Relaxed crystal structures

CsCeCuS3 (Cmcm), relaxed in r2SCAN+rVV10:
{"group": "Cmcm", "cell": {"a": 4.023, "b": 15.088, "c": 10.41}, "sites": [["Cs", "4c", 0, 0.2606, 0.25], ["Ce", "4a", 0, 0, 0], ["Cu", "4c", 0, 0.5351, 0.25], ["S", "4c", 0, 0.9488, 0.25], ["S", "8f", 0, 0.3852, 0.5625]]}

CsCuZrS3 (Cmcm), relaxed in r2SCAN+rVV10:
{"group": "Cmcm", "cell": {"a": 3.765, "b": 15.309, "c": 9.817}, "sites": [["Cs", "4c", 0, 0.2581, 0.25], ["Zr", "4a", 0, 0, 0], ["Cu", "4c", 0, 0.5348, 0.25], ["S", "4c", 0, 0.9455, 0.25], ["S", "8f", 0, 0.3882, 0.5516]]}

BaCuScS3 (Cmcm), relaxed in r2SCAN+rVV10:
{"group": "Cmcm", "cell": {"a": 3.877, "b": 13.357, "c": 9.76}, "sites": [["Ba", "4c", 0, 0.2561, 0.25], ["Sc", "4a", 0, 0, 0], ["Cu", "4c", 0, 0.5335, 0.25], ["S", "4c", 0, 0.9376, 0.25], ["S", "8f", 0, 0.3722, 0.5537]]}

CsCuHfS3 (Cmcm), relaxed in r2SCAN+rVV10:
{"group": "Cmcm", "cell": {"a": 3.735, "b": 15.308, "c": 9.76}, "sites": [["Cs", "4c", 0, 0.2577, 0.25], ["Hf", "4a", 0, 0, 0], ["Cu", "4c", 0, 0.5359, 0.25], ["S", "4c", 0, 0.9462, 0.25], ["S", "8f", 0, 0.3888, 0.5491]]}

ZrS2 (P-3m1), relaxed in r2SCAN+rVV10:
{"group": "P-3m1", "cell": {"a": 3.674, "c": 5.86}, "sites": [["Zr", "1a", 0, 0, 0], ["S", "2d", "1/3", "2/3", 0.2462]]}

RbCuZrS3 (Cmcm), relaxed in r2SCAN+rVV10:
{"group": "Cmcm", "cell": {"a": 3.748, "b": 14.526, "c": 9.791}, "sites": [["Rb", "4c", 0, 0.2572, 0.25], ["Zr", "4a", 0, 0, 0], ["Cu", "4c", 0, 0.5357, 0.25], ["S", "4c", 0, 0.9412, 0.25], ["S", "8f", 0, 0.3819, 0.5523]]}

Rb2CuVS4 (Fddd), relaxed in r2SCAN+rVV10:
{"group": "Fddd", "origin": 2, "cell": {"a": 5.38, "b": 13.217, "c": 23.244}, "sites": [["Rb", "16g", 0.125, 0.125, 0.4481], ["V", "8a", 0.125, 0.125, 0.125], ["Cu", "8b", 0.125, 0.125, 0.625], ["S", "32h", 0.8914, 0.2205, 0.1782]]}

NaCuZrS3 (Cmcm), relaxed in r2SCAN+rVV10:
{"group": "Cmcm", "cell": {"a": 3.688, "b": 12.79, "c": 9.742}, "sites": [["Na", "4c", 0, 0.2497, 0.25], ["Zr", "4a", 0, 0, 0], ["Cu", "4c", 0, 0.5308, 0.25], ["S", "4c", 0, 0.9217, 0.25], ["S", "8f", 0, 0.367, 0.5601]]}

CuScS2 (P3m1), relaxed in r2SCAN+rVV10:
{"group": "P3m1", "cell": {"a": 3.721, "c": 5.974}, "sites": [["Sc", "1a", 0, 0, 0], ["S", "1b", "1/3", "2/3", 0.2593], ["S", "1c", "2/3", "1/3", 0.7746], ["Cu", "1c", "2/3", "1/3", 0.3979]]}

SrCuScS3 (Cmcm), relaxed in r2SCAN+rVV10:
{"group": "Cmcm", "cell": {"a": 3.813, "b": 12.825, "c": 9.696}, "sites": [["Sr", "4c", 0, 0.2524, 0.25], ["Sc", "4a", 0, 0, 0], ["Cu", "4c", 0, 0.53, 0.25], ["S", "4c", 0, 0.9278, 0.25], ["S", "8f", 0, 0.3668, 0.5579]]}

RbCuZrS3 (P21/m), relaxed in r2SCAN+rVV10:
{"group": "P2_1/m", "cell": {"a": 9.954, "b": 3.768, "c": 8.651, "beta": 121.04}, "sites": [["Rb", "2e", 0.7433, 0.25, 0.4686], ["Zr", "2e", 0.8383, 0.25, 0.0249], ["Cu", "2e", 0.6024, 0.75, 0.0194], ["S", "2e", 0.1478, 0.25, 0.175], ["S", "2e", 0.5461, 0.25, 0.8345], ["S", "2e", 0.8626, 0.75, 0.2406]]}

RbCuZrS3 (Cmmm), relaxed in r2SCAN+rVV10:
{"group": "Cmmm", "cell": {"a": 14.706, "b": 9.779, "c": 3.749}, "sites": [["Rb", "2a", 0, 0, 0], ["Rb", "2c", 0.5, 0, 0.5], ["Zr", "4e", 0.25, 0.25, 0], ["Cu", "4h", 0.2178, 0, 0.5], ["S", "4g", 0.3116, 0, 0], ["S", "8q", 0.1345, 0.1965, 0.5]]}
